Crystal record: ZrAs2O6F2 (P-3m1)

ZrAs2O6F2 was modelled from HfP2O6F2 (P-3m1; itself a constructed crystal) by replacing P by As, then replacing Hf by Zr.

How was it computed?
VASP relaxed the cell in HSE06+D3, with PBE PAW potentials (O, F, As, Zr_sv), a 520 eV cutoff, Gaussian smearing of 0.02 eV, 25% exact exchange screened at 0.2 1/Å, and energies, forces and stresses corrected to twice the k-points along each axis by r2SCAN's change. That geometry also served for r2SCAN (GPAW). A copy was also relaxed with r2SCAN+D3(BJ) (our DFT code) and the machine-learned potential SevenNet-0+D3(BJ).

Computing times, on virtual CPUs of a shared AMD EPYC server
Method | k-points | One run
HSE06+D3 (VASP) | 3×3×2 | not given
r2SCAN+D3(BJ) (our DFT code) | 6×6×5 | 35 s on 1 CPU
r2SCAN (GPAW) | 6×6×5 | not given
DD-RSH-CAM (our DFT code) | 3×3×3 | 58 s on 1 CPU
HSE06+BSE (VASP) | 6×6×5 | not given
SevenNet-0+D3(BJ) | n/a | under 1 s on 1 CPU
One run is the wall time to compute the 11-atom cell from scratch, at fixed geometry with those k-points, plus any analysis of its bands, orbitals and charges, which differs between methods. One run of DD-RSH-CAM (our DFT code) leaves out the run for its permittivity. Semilocal runs correct the energies, forces and stresses of HSE06+D3 (VASP) for a coarse k-mesh, and a single run's time leaves them out. The time of a method with +BSE in its name includes its semilocal bands and screening, but not the run whose gap it borrows.

HSE06+D3 (VASP): In tests on layered crystals, this functional mostly had a layer's own lattice within 1%, but put the layers 2 to 3% too far apart. The HSE06+D3 k-mesh is coarse, which can put its gap about 0.1 eV off.

Where are the atoms?
The crystal is trigonal, P-3m1 (No. 164), with a = 5.683 Å, c = 6.084 Å. Its sites are O 6i (0.1707, 0.3415, 0.196); F 2d (2/3, 1/3, 0.455); As 2d (1/3, 2/3, 0.264); Zr 1a (0, 0, 0). Zr has 6 O at 2.06 Å; As has 1 F at 1.70 and 3 O at 1.65 Å.

What does the calculation predict?
Property | HSE06+D3 | r2SCAN+D3(BJ) | SevenNet-0+D3(BJ) | r2SCAN
Band gap (eV) | 5.87 | 4.58 | n/a | 4.63
Formation energy (eV/atom) | n/a | −2.210 | −2.000 | n/a
Volume per atom (Å³) | 15.47 | 14.80 | 15.69 | n/a
Harmonic-mean electron mass (m_e) | n/a | 0.658 | n/a | n/a
Highest TO phonon at Γ (cm⁻¹) | 1047 | 1021 | 971 | n/a

In HSE06+D3 the gap is direct; the valence edge is mainly O p. The hybrid DD-RSH-CAM in our DFT code disagrees on the band gap, giving 8.57 eV. Excitons were added by the Bethe-Salpeter equation (HSE06+BSE, in VASP), on r2SCAN bands moved rigidly to the gap of HSE06+D3. In tests, such excitons' binding energies lay 10 to 90% above those of published calculations. The ions are held still. In a polar crystal their screening weakens the real binding, at times severalfold if it is well under 1 eV. The equation's k-mesh and limited bands can put its refractive index 5% off, or 10% near the absorption edge. HSE06's gap is often 1 to 3 eV too narrow in a wide-gap crystal, and about 1 eV in a thin film, which puts the excitons too low by as much, and an index up to 15% too high. In HSE06+BSE, the lowest direct exciton's binding energy is 1.46 eV, the lowest bright exciton's energy is 4.90 eV and the mean refractive index at 589 nm is 1.76. The binding energy counts from the smallest direct gap, and that exciton is dark or weak.

What is known of its stability?
At 0 K, HSE06+D3 finds it unstable, with imaginary vibration at the zone centre (down to 29i cm⁻¹).